Relaxed structures from a DFT study of Ge on Ga's site at the threading edge (a-type) dislocation in GaN (P63mc)

They can include metastable forms and reference structures, such as a clean host or a free molecule. Learned potentials proposed many of the starting structures, and made any amorphous part.

The defect in the dipole's cell (Ga339GeN340), relaxed in r2SCAN:
680
Lattice="27.1054 0 -0.0001 1.511 27.6512 -0.0001 0 0 10.3674" pbc="T T T"
Ga 17.974 9.806 0.002
Ga 21.075 9.77 0.003
Ga 24.167 9.848 0.003
Ga 14.911 9.944 0
Ga 27.196 10.044 0.002
Ga 11.896 10.132 -0.001
Ga 19.519 12.54 0.005
Ga 22.581 12.561 0.006
Ga 16.496 12.692 0.002
Ga 25.59 12.764 0.004
Ga 13.501 12.898 0
Ga 1.446 13.056 0.001
Ga 10.528 13.125 -0.001
Ga 4.454 13.265 -0.001
Ga 7.516 13.287 -0.001
Ga 21.039 15.251 0.003
Ga 18.051 15.418 0.002
Ga 24.021 15.463 0.005
Ga 15.078 15.665 0.001
Ga 26.984 15.766 0.005
Ga 12.081 15.865 0.002
Ga 2.898 15.973 0.004
Ga 9.048 16.016 0.002
Ga 5.971 16.056 0.002
Ga 16.73 18.419 0.004
Ga 25.334 18.479 0.009
Ga 13.701 18.608 0.002
Ga 1.274 18.684 0.007
Ga 10.625 18.749 0.002
Ga 4.38 18.797 0.003
Ga 7.508 18.817 0.002
Ga 26.505 21.339 0
Ga 2.657 21.491 0.001
Ga 9.118 21.543 -0.001
Ga 5.893 21.559 0
Ga 21.026 23.704 0.004
Ga 17.519 23.903 0.001
Ga 24.55 23.918 0.001
Ga 27.953 24.104 0
Ga 15.937 26.665 -0.001
Ga 26.142 26.666 0
Ga 2.444 26.843 -0.001
N 17.979 9.819 1.947
N 21.079 9.781 1.947
N 24.171 9.861 1.946
N 14.908 9.958 1.947
N 11.879 10.149 1.945
N 27.21 10.058 1.944
N 3.035 10.378 1.924
N 8.943 10.421 1.924
N 5.988 10.652 1.9
N 19.529 12.563 1.94
N 22.574 12.583 1.941
N 16.506 12.707 1.943
N 25.578 12.783 1.943
N 13.511 12.919 1.945
N 1.435 13.069 1.939
N 10.534 13.139 1.938
N 4.438 13.295 1.931
N 7.527 13.316 1.93
N 21.044 15.294 1.925
N 18.052 15.429 1.935
N 24.013 15.487 1.939
N 15.088 15.688 1.945
N 26.972 15.783 1.946
N 12.09 15.882 1.943
N 2.885 15.991 1.942
N 9.059 16.033 1.941
N 5.97 16.07 1.941
N 19.583 18.092 1.915
N 22.483 18.17 1.94
N 16.702 18.442 1.943
N 25.363 18.492 1.946
N 13.689 18.623 1.945
N 1.283 18.695 1.947
N 4.383 18.802 1.947
N 7.511 18.821 1.946
N 10.625 18.758 1.946
N 18.611 21.151 1.935
N 15.494 21.302 1.948
N 19.522 1.531 1.962
N 16.192 1.589 1.963
N 22.858 1.573 1.963
N 12.818 1.748 1.962
N 26.249 1.724 1.962
N 2.559 1.909 1.964
N 9.422 1.927 1.964
N 5.995 2.088 1.971
N 17.882 4.28 1.958
N 21.165 4.265 1.958
N 24.473 4.336 1.959
N 14.587 4.374 1.959
N 0.729 4.495 1.961
N 11.243 4.538 1.962
N 4.167 4.708 1.97
N 7.819 4.729 1.97
N 19.525 7.011 1.953
N 22.734 7.032 1.953
N 16.324 7.077 1.953
N 25.955 7.146 1.954
N 13.121 7.216 1.954
N 2.092 7.363 1.951
N 9.893 7.416 1.952
N 5.212 7.798 1.95
N 6.781 7.809 1.951
N 23.405 21.115 1.967
N 26.564 21.337 1.952
N 12.317 21.448 1.951
N 2.674 21.482 1.953
N 9.115 21.537 1.952
N 5.898 21.55 1.953
N 21.031 23.627 1.983
N 17.511 23.882 1.967
N 24.548 23.875 1.968
N 14.135 24.063 1.959
N 27.954 24.076 1.961
N 4.198 24.222 1.96
N 10.808 24.211 1.959
N 7.507 24.268 1.959
N 19.35 26.459 1.969
N 22.715 26.456 1.969
N 15.939 26.637 1.963
N 26.138 26.628 1.964
N 2.442 26.811 1.962
N 12.553 26.815 1.962
N 5.831 26.967 1.964
N 9.18 26.968 1.964
Ga 19.83 19.88 2.537
Ge 22.094 19.932 2.498
Ga 17.849 0.676 2.589
Ga 21.193 0.672 2.59
Ga 14.47 0.829 2.59
Ga 24.585 0.821 2.59
Ga 0.889 1 2.591
Ga 11.084 1.006 2.591
Ga 4.308 1.172 2.588
Ga 7.68 1.174 2.588
Ga 16.217 3.439 2.589
Ga 19.521 3.38 2.59
Ga 22.831 3.421 2.59
Ga 12.881 3.59 2.589
Ga 26.186 3.563 2.59
Ga 2.483 3.75 2.594
Ga 9.499 3.77 2.593
Ga 5.995 3.967 2.595
Ga 17.908 6.122 2.591
Ga 21.136 6.106 2.591
Ga 14.685 6.217 2.59
Ga 24.375 6.175 2.591
Ga 0.53 6.33 2.59
Ga 11.449 6.378 2.589
Ga 3.819 6.53 2.591
Ga 8.175 6.553 2.591
Ga 19.52 8.846 2.595
Ga 16.402 8.916 2.595
Ga 22.651 8.866 2.596
Ga 25.759 8.979 2.596
Ga 13.324 9.058 2.594
Ga 1.701 9.186 2.596
Ga 10.292 9.247 2.595
Ga 4.612 9.553 2.589
Ga 7.379 9.57 2.588
Ga 17.979 11.646 2.596
Ga 21.059 11.604 2.597
Ga 24.134 11.687 2.597
Ga 14.945 11.799 2.594
Ga 27.152 11.897 2.594
Ga 11.947 11.998 2.592
Ga 3.009 12.196 2.593
Ga 8.974 12.241 2.591
Ga 5.989 12.406 2.592
Ga 19.512 14.372 2.596
Ga 22.579 14.39 2.6
Ga 16.497 14.536 2.593
Ga 25.582 14.609 2.595
Ga 13.524 14.766 2.592
Ga 1.441 14.896 2.595
Ga 10.53 14.97 2.592
Ga 4.448 15.098 2.595
Ga 7.508 15.12 2.594
Ga 21.033 17.067 2.593
Ga 18.048 17.237 2.592
Ga 24.028 17.289 2.604
Ga 15.129 17.533 2.592
Ga 26.946 17.615 2.598
Ga 12.116 17.72 2.592
Ga 2.865 17.813 2.596
Ga 5.954 17.891 2.593
Ga 9.054 17.857 2.592
Ga 16.971 20.269 2.588
Ga 25.095 20.298 2.603
Ga 13.856 20.456 2.586
Ga 28.223 20.519 2.59
Ga 4.308 20.63 2.59
Ga 10.692 20.59 2.588
Ga 7.505 20.652 2.59
Ga 19.152 22.931 2.597
Ga 22.893 22.956 2.602
Ga 15.756 23.127 2.586
Ga 26.322 23.158 2.592
Ga 2.565 23.313 2.589
Ga 12.431 23.282 2.586
Ga 5.866 23.386 2.589
Ga 9.144 23.374 2.588
Ga 21.029 25.55 2.589
Ga 17.596 25.724 2.589
Ga 24.47 25.726 2.589
Ga 14.203 25.9 2.589
Ga 27.887 25.912 2.591
Ga 4.169 26.064 2.589
Ga 7.506 26.113 2.588
Ga 10.836 26.055 2.588
N 17.913 6.129 4.544
N 21.129 6.115 4.545
N 14.711 6.219 4.543
N 24.349 6.182 4.543
N 0.448 6.324 4.54
N 11.535 6.367 4.54
N 3.562 6.492 4.52
N 8.438 6.513 4.52
N 19.517 8.844 4.539
N 16.404 8.908 4.538
N 22.644 8.864 4.539
N 13.342 9.044 4.536
N 25.742 8.97 4.536
N 1.662 9.168 4.531
N 10.334 9.225 4.532
N 4.54 9.54 4.501
N 7.454 9.557 4.501
N 17.97 11.634 4.535
N 21.058 11.596 4.536
N 24.142 11.675 4.535
N 14.94 11.784 4.536
N 27.158 11.883 4.535
N 11.944 11.98 4.535
N 3.005 12.193 4.524
N 8.98 12.236 4.524
N 5.99 12.372 4.512
N 19.504 14.352 4.527
N 22.591 14.371 4.53
N 16.496 14.528 4.532
N 25.591 14.598 4.533
N 13.519 14.748 4.536
N 1.446 14.888 4.534
N 10.525 14.959 4.533
N 4.454 15.082 4.529
N 7.502 15.104 4.529
N 21.046 17.015 4.504
N 18.09 17.246 4.52
N 23.999 17.287 4.526
N 15.153 17.518 4.537
N 26.924 17.609 4.54
N 12.123 17.708 4.539
N 2.858 17.805 4.538
N 9.051 17.848 4.537
N 5.95 17.884 4.537
N 20.256 19.853 4.526
N 21.831 19.865 4.487
N 17.141 20.249 4.544
N 13.908 20.45 4.546
N 28.179 20.518 4.548
N 4.294 20.632 4.546
N 10.705 20.588 4.545
N 7.503 20.654 4.545
N 5.863 23.399 4.55
N 9.145 23.385 4.55
N 17.846 0.698 4.556
N 21.196 0.697 4.556
N 14.471 0.852 4.553
N 24.585 0.851 4.553
N 0.887 1.029 4.555
N 11.085 1.029 4.555
N 4.313 1.204 4.559
N 7.676 1.205 4.559
N 19.52 3.397 4.551
N 22.829 3.442 4.551
N 16.218 3.456 4.55
N 12.889 3.605 4.551
N 26.177 3.585 4.551
N 2.469 3.766 4.558
N 9.514 3.782 4.558
N 5.996 4.028 4.571
N 24.942 20.298 4.551
N 19.206 22.937 4.566
N 22.863 22.951 4.567
N 15.781 23.128 4.555
N 26.3 23.167 4.558
N 2.557 23.328 4.552
N 12.439 23.292 4.551
N 21.032 25.575 4.565
N 17.602 25.741 4.557
N 24.468 25.752 4.556
N 14.207 25.919 4.554
N 27.884 25.938 4.554
N 4.17 26.09 4.555
N 7.506 26.133 4.553
N 10.833 26.077 4.554
Ga 4.886 7.714 5.085
Ga 7.112 7.73 5.086
Ga 16.188 1.614 5.18
Ga 19.521 1.554 5.181
Ga 22.861 1.603 5.181
Ga 12.819 1.771 5.181
Ga 26.249 1.754 5.181
Ga 2.556 1.935 5.181
Ga 9.426 1.948 5.18
Ga 5.995 2.122 5.178
Ga 17.882 4.292 5.18
Ga 21.163 4.279 5.18
Ga 14.592 4.386 5.178
Ga 24.466 4.352 5.179
Ga 0.711 4.508 5.176
Ga 11.263 4.546 5.175
Ga 4.122 4.733 5.182
Ga 7.867 4.752 5.182
Ga 19.523 7.012 5.182
Ga 22.721 7.034 5.181
Ga 16.334 7.075 5.18
Ga 25.912 7.144 5.179
Ga 13.167 7.211 5.177
Ga 1.947 7.351 5.179
Ga 10.043 7.402 5.178
Ga 17.974 9.806 5.186
Ga 21.075 9.77 5.187
Ga 24.167 9.848 5.187
Ga 14.911 9.944 5.184
Ga 27.196 10.044 5.185
Ga 11.896 10.132 5.183
Ga 3.014 10.374 5.179
Ga 8.97 10.416 5.178
Ga 5.991 10.574 5.167
Ga 19.52 12.541 5.189
Ga 22.582 12.56 5.191
Ga 16.496 12.692 5.186
Ga 25.591 12.762 5.188
Ga 13.502 12.898 5.184
Ga 1.447 13.056 5.185
Ga 10.528 13.125 5.183
Ga 4.454 13.265 5.183
Ga 7.516 13.287 5.183
Ga 21.041 15.25 5.195
Ga 18.052 15.419 5.189
Ga 24.024 15.459 5.194
Ga 15.079 15.665 5.185
Ga 26.985 15.765 5.189
Ga 12.081 15.865 5.185
Ga 2.899 15.973 5.188
Ga 9.048 16.016 5.186
Ga 5.971 16.056 5.186
Ga 19.649 18.084 5.196
Ga 22.429 18.097 5.195
Ga 16.733 18.418 5.191
Ga 25.339 18.475 5.203
Ga 13.702 18.607 5.187
Ga 1.277 18.684 5.191
Ga 10.625 18.749 5.186
Ga 4.381 18.797 5.187
Ga 7.509 18.817 5.186
Ga 18.837 21.128 5.191
Ga 23.248 21.149 5.191
Ga 15.572 21.292 5.184
Ga 26.512 21.338 5.19
Ga 12.339 21.45 5.182
Ga 2.659 21.491 5.185
Ga 9.119 21.543 5.183
Ga 5.894 21.559 5.183
Ga 21.028 23.705 5.196
Ga 17.519 23.904 5.189
Ga 24.554 23.922 5.193
Ga 14.14 24.081 5.183
Ga 27.954 24.104 5.185
Ga 4.2 24.245 5.183
Ga 10.807 24.229 5.181
Ga 7.507 24.286 5.182
Ga 19.343 26.496 5.182
Ga 22.72 26.497 5.182
Ga 15.937 26.665 5.183
Ga 26.142 26.667 5.184
Ga 2.445 26.844 5.183
Ga 12.552 26.841 5.182
Ga 5.836 26.995 5.181
Ga 9.176 26.994 5.18
N 19.521 1.532 7.146
N 16.192 1.59 7.146
N 22.858 1.575 7.147
N 12.818 1.748 7.145
N 26.251 1.726 7.145
N 2.56 1.91 7.148
N 9.422 1.927 7.148
N 17.882 4.281 7.141
N 21.165 4.266 7.141
N 24.473 4.336 7.142
N 14.587 4.374 7.142
N 0.73 4.496 7.145
N 11.243 4.538 7.145
N 19.525 7.011 7.137
N 22.734 7.032 7.137
N 16.323 7.077 7.137
N 25.955 7.146 7.138
N 13.121 7.216 7.138
N 2.092 7.363 7.135
N 9.893 7.416 7.135
N 5.212 7.798 7.134
N 6.781 7.809 7.135
N 17.978 9.818 7.13
N 21.078 9.781 7.131
N 24.171 9.861 7.13
N 14.907 9.958 7.131
N 11.879 10.149 7.128
N 27.211 10.057 7.128
N 3.035 10.378 7.108
N 8.943 10.421 7.107
N 5.988 10.652 7.084
N 19.528 12.563 7.124
N 22.574 12.583 7.125
N 16.505 12.708 7.127
N 25.581 12.779 7.127
N 13.511 12.919 7.128
N 1.436 13.069 7.123
N 10.534 13.138 7.122
N 4.438 13.295 7.114
N 7.527 13.316 7.114
N 21.039 15.295 7.114
N 18.05 15.431 7.12
N 24.022 15.476 7.125
N 15.086 15.687 7.129
N 26.974 15.783 7.13
N 12.09 15.882 7.127
N 2.886 15.991 7.126
N 9.059 16.033 7.124
N 5.97 16.07 7.125
N 19.576 18.111 7.104
N 22.487 18.134 7.1
N 16.696 18.441 7.127
N 25.365 18.497 7.136
N 13.687 18.622 7.129
N 1.285 18.695 7.131
N 4.384 18.801 7.131
N 7.511 18.821 7.13
N 10.624 18.758 7.129
N 18.594 21.15 7.116
N 23.462 21.169 7.116
N 15.494 21.3 7.133
N 26.579 21.34 7.139
N 12.317 21.448 7.135
N 2.678 21.482 7.137
N 9.115 21.537 7.136
N 5.899 21.55 7.137
N 14.135 24.063 7.143
N 27.957 24.08 7.145
N 4.199 24.222 7.143
N 10.808 24.211 7.142
N 7.507 24.268 7.143
N 15.939 26.638 7.147
N 26.141 26.635 7.148
N 2.443 26.813 7.146
N 12.554 26.815 7.145
N 5.831 26.967 7.148
N 9.18 26.968 7.148
N 5.995 2.088 7.155
N 4.167 4.709 7.153
N 7.819 4.729 7.154
N 21.033 23.637 7.169
N 17.511 23.885 7.152
N 24.559 23.897 7.155
N 19.35 26.461 7.153
N 22.716 26.461 7.153
Ga 19.911 19.935 7.696
Ga 22.138 19.957 7.687
Ga 17.849 0.677 7.773
Ga 21.193 0.675 7.773
Ga 14.47 0.83 7.774
Ga 24.586 0.825 7.774
Ga 0.889 1.001 7.775
Ga 11.084 1.006 7.774
Ga 4.309 1.172 7.772
Ga 7.68 1.174 7.772
Ga 16.216 3.439 7.773
Ga 19.52 3.381 7.774
Ga 22.831 3.423 7.773
Ga 12.881 3.59 7.773
Ga 26.186 3.565 7.774
Ga 2.483 3.751 7.778
Ga 9.499 3.77 7.777
Ga 5.996 3.967 7.778
Ga 17.908 6.122 7.775
Ga 21.135 6.106 7.775
Ga 14.685 6.217 7.774
Ga 24.375 6.175 7.775
Ga 0.53 6.331 7.774
Ga 11.449 6.378 7.772
Ga 3.819 6.53 7.774
Ga 8.175 6.553 7.775
Ga 19.52 8.847 7.779
Ga 16.401 8.916 7.778
Ga 22.651 8.866 7.779
Ga 25.759 8.979 7.78
Ga 13.324 9.058 7.778
Ga 1.702 9.185 7.78
Ga 10.292 9.247 7.779
Ga 4.612 9.552 7.773
Ga 7.379 9.57 7.772
Ga 17.979 11.647 7.779
Ga 21.058 11.605 7.78
Ga 24.134 11.687 7.781
Ga 14.944 11.799 7.778
Ga 27.154 11.895 7.778
Ga 11.946 11.998 7.776
Ga 3.01 12.196 7.776
Ga 8.974 12.241 7.775
Ga 5.989 12.406 7.775
Ga 19.511 14.374 7.779
Ga 22.577 14.393 7.781
Ga 16.497 14.537 7.777
Ga 25.586 14.605 7.78
Ga 13.524 14.765 7.775
Ga 1.442 14.897 7.778
Ga 10.53 14.969 7.776
Ga 4.449 15.098 7.779
Ga 7.509 15.12 7.777
Ga 21.038 17.087 7.767
Ga 18.053 17.246 7.773
Ga 24.017 17.29 7.779
Ga 15.128 17.532 7.776
Ga 26.944 17.617 7.782
Ga 12.115 17.719 7.775
Ga 2.865 17.813 7.779
Ga 5.955 17.891 7.777
Ga 9.053 17.857 7.776
Ga 16.98 20.265 7.772
Ga 25.085 20.315 7.778
Ga 1.121 20.519 7.775
Ga 13.857 20.455 7.77
Ga 4.31 20.63 7.774
Ga 10.692 20.59 7.772
Ga 7.505 20.652 7.773
Ga 19.156 22.924 7.776
Ga 22.905 22.942 7.775
Ga 15.758 23.125 7.768
Ga 26.322 23.162 7.772
Ga 2.566 23.314 7.772
Ga 12.431 23.282 7.77
Ga 5.866 23.386 7.772
Ga 9.144 23.374 7.772
Ga 21.031 25.551 7.772
Ga 17.597 25.724 7.773
Ga 24.473 25.735 7.775
Ga 14.204 25.9 7.773
Ga 27.888 25.914 7.774
Ga 4.169 26.064 7.773
Ga 7.506 26.113 7.772
Ga 10.836 26.055 7.772
N 17.846 0.698 9.74
N 21.196 0.697 9.741
N 14.471 0.853 9.737
N 24.585 0.851 9.738
N 0.887 1.029 9.739
N 11.085 1.029 9.739
N 4.313 1.204 9.743
N 7.676 1.205 9.743
N 19.52 3.397 9.735
N 22.829 3.442 9.734
N 16.218 3.456 9.734
N 12.889 3.605 9.734
N 26.177 3.585 9.735
N 2.469 3.766 9.742
N 9.514 3.782 9.742
N 17.913 6.129 9.728
N 21.129 6.115 9.728
N 14.711 6.219 9.727
N 24.349 6.182 9.727
N 0.448 6.324 9.723
N 11.535 6.367 9.723
N 3.562 6.492 9.704
N 8.438 6.513 9.704
N 19.517 8.844 9.723
N 16.404 8.908 9.722
N 22.645 8.864 9.723
N 13.342 9.044 9.72
N 25.742 8.97 9.72
N 1.662 9.168 9.715
N 10.334 9.225 9.715
N 4.54 9.54 9.685
N 7.454 9.557 9.685
N 17.97 11.633 9.718
N 21.058 11.596 9.719
N 24.141 11.675 9.719
N 14.939 11.784 9.719
N 27.158 11.883 9.719
N 11.944 11.98 9.719
N 3.004 12.193 9.708
N 8.98 12.236 9.707
N 5.99 12.372 9.696
N 19.502 14.35 9.711
N 22.59 14.37 9.712
N 16.494 14.527 9.716
N 25.59 14.599 9.719
N 13.519 14.748 9.72
N 1.445 14.889 9.718
N 10.524 14.959 9.717
N 4.454 15.082 9.713
N 7.501 15.104 9.712
N 21.043 17.015 9.69
N 18.084 17.244 9.704
N 23.988 17.292 9.714
N 15.15 17.518 9.722
N 26.921 17.61 9.724
N 12.122 17.708 9.722
N 2.856 17.805 9.722
N 9.05 17.848 9.721
N 5.95 17.884 9.721
N 20.243 19.857 9.749
N 17.135 20.251 9.731
N 24.928 20.305 9.741
N 13.906 20.45 9.73
N 28.176 20.518 9.734
N 4.293 20.632 9.73
N 10.704 20.589 9.729
N 7.503 20.654 9.728
N 19.203 22.938 9.748
N 15.78 23.129 9.738
N 26.3 23.168 9.741
N 2.556 23.328 9.736
N 12.438 23.292 9.735
N 5.863 23.399 9.734
N 9.145 23.385 9.733
N 21.032 25.576 9.75
N 17.602 25.741 9.741
N 24.468 25.753 9.743
N 14.206 25.919 9.737
N 27.883 25.938 9.739
N 4.17 26.09 9.738
N 7.505 26.133 9.737
N 10.833 26.077 9.738
N 5.996 4.028 9.754
N 21.809 19.87 9.75
N 22.864 22.951 9.754
Ga 4.885 7.714 10.269
Ga 7.111 7.73 10.269
Ga 16.188 1.614 10.364
Ga 19.521 1.554 10.364
Ga 22.86 1.603 10.364
Ga 12.818 1.771 10.364
Ga 26.249 1.754 10.365
Ga 2.556 1.935 10.365
Ga 9.426 1.948 10.364
Ga 5.995 2.122 10.362
Ga 17.882 4.292 10.363
Ga 21.163 4.279 10.364
Ga 14.592 4.386 10.361
Ga 24.466 4.352 10.362
Ga 0.711 4.508 10.36
Ga 11.263 4.546 10.359
Ga 4.122 4.733 10.365
Ga 7.867 4.752 10.366
Ga 19.523 7.012 10.365
Ga 22.721 7.034 10.365
Ga 16.334 7.075 10.364
Ga 25.912 7.144 10.363
Ga 13.167 7.21 10.361
Ga 1.946 7.351 10.362
Ga 10.043 7.402 10.362
Ga 3.014 10.374 10.363
Ga 8.97 10.416 10.362
Ga 5.991 10.574 10.351
Ga 19.642 18.09 10.36
Ga 22.418 18.116 10.358
Ga 18.84 21.123 10.364
Ga 23.213 21.139 10.353
Ga 15.57 21.293 10.363
Ga 12.338 21.45 10.366
Ga 14.14 24.081 10.365
Ga 4.199 24.245 10.366
Ga 10.807 24.229 10.365
Ga 7.507 24.286 10.365
Ga 19.343 26.496 10.365
Ga 22.719 26.496 10.365
Ga 12.552 26.841 10.365
Ga 5.835 26.995 10.364
Ga 9.175 26.994 10.364
